Cubic Na2ZnHgH6 from first principles

Na2ZnHgH6 was built from NaZnH3 (Pm-3m; itself a randomly generated crystal) by replacing 50% of the Zn by Hg in an ordered pattern.

Structure relaxed by PBEsol in the program VASP. Relaxed separately: the machine-learned potential PET-MAD-S 1.6 and PBE (GPAW).

Computing times, on virtual CPUs of a shared server
Method | k-points | One run
PBEsol (VASP) | 8×8×8 | not given
PBE (GPAW) | 8×8×8 | 1.7 min on 2 CPUs
r2SCAN (GPAW) | 8×8×8 | 5.5 min on 2 CPUs
PET-MAD-S 1.6 | n/a | under 1 s on 1 CPU
One run is the wall time to compute the 10-atom cell from scratch, at fixed geometry with those k-points, plus any analysis of its bands, orbitals and charges, which differs between methods.

A machine-learned potential finds that this structure, once disturbed, distorts and gains at least 94 meV per atom. The density of states is a broadened average over interpolated bands, and can be 20% or more from the value at the Fermi level itself.

The crystal is cubic (Fm-3m). Its primitive cell in JSON:
{"lattice_angstrom": [[3.7963, 0.0, 3.7963], [0.0, 3.7963, 3.7963], [0.0, -3.7963, 3.7963]], "species": ["H", "H", "H", "H", "H", "H", "Na", "Na", "Hg", "Zn"], "fractional": [[0.5, 0.9862, 0.0138], [0.5, 0.5138, 0.4862], [0.9725, 0.5138, 0.0138], [0.0275, 0.9862, 0.4862], [0.5, 0.9862, 0.4862], [0.5, 0.5138, 0.0138], [0.0, 0.0, 0.0], [0.0, 0.5, 0.5], [0.5, 0.25, 0.75], [0.5, 0.75, 0.25]]}

At 0 K, PBEsol finds it unstable, with imaginary vibration at the zone centre (down to 92i cm⁻¹). In PBEsol it is unstable against its elements.

Property | Method and value
Formation energy (eV/atom) | PBEsol gives 0.035, PET-MAD-S 1.6 gives 0.039, PBE gives 0.096
Volume per atom (Å³) | PBEsol gives 10.94, PET-MAD-S 1.6 gives 10.98, PBE gives 11.40
Bulk modulus (GPa) | PBEsol gives 52
Density of states within 0.4 eV of E_F (states/eV per atom) | PBEsol gives 0.10, PBE gives 0.10
Shear modulus (GPa) | PBEsol gives 17

It has no band gap in PBEsol.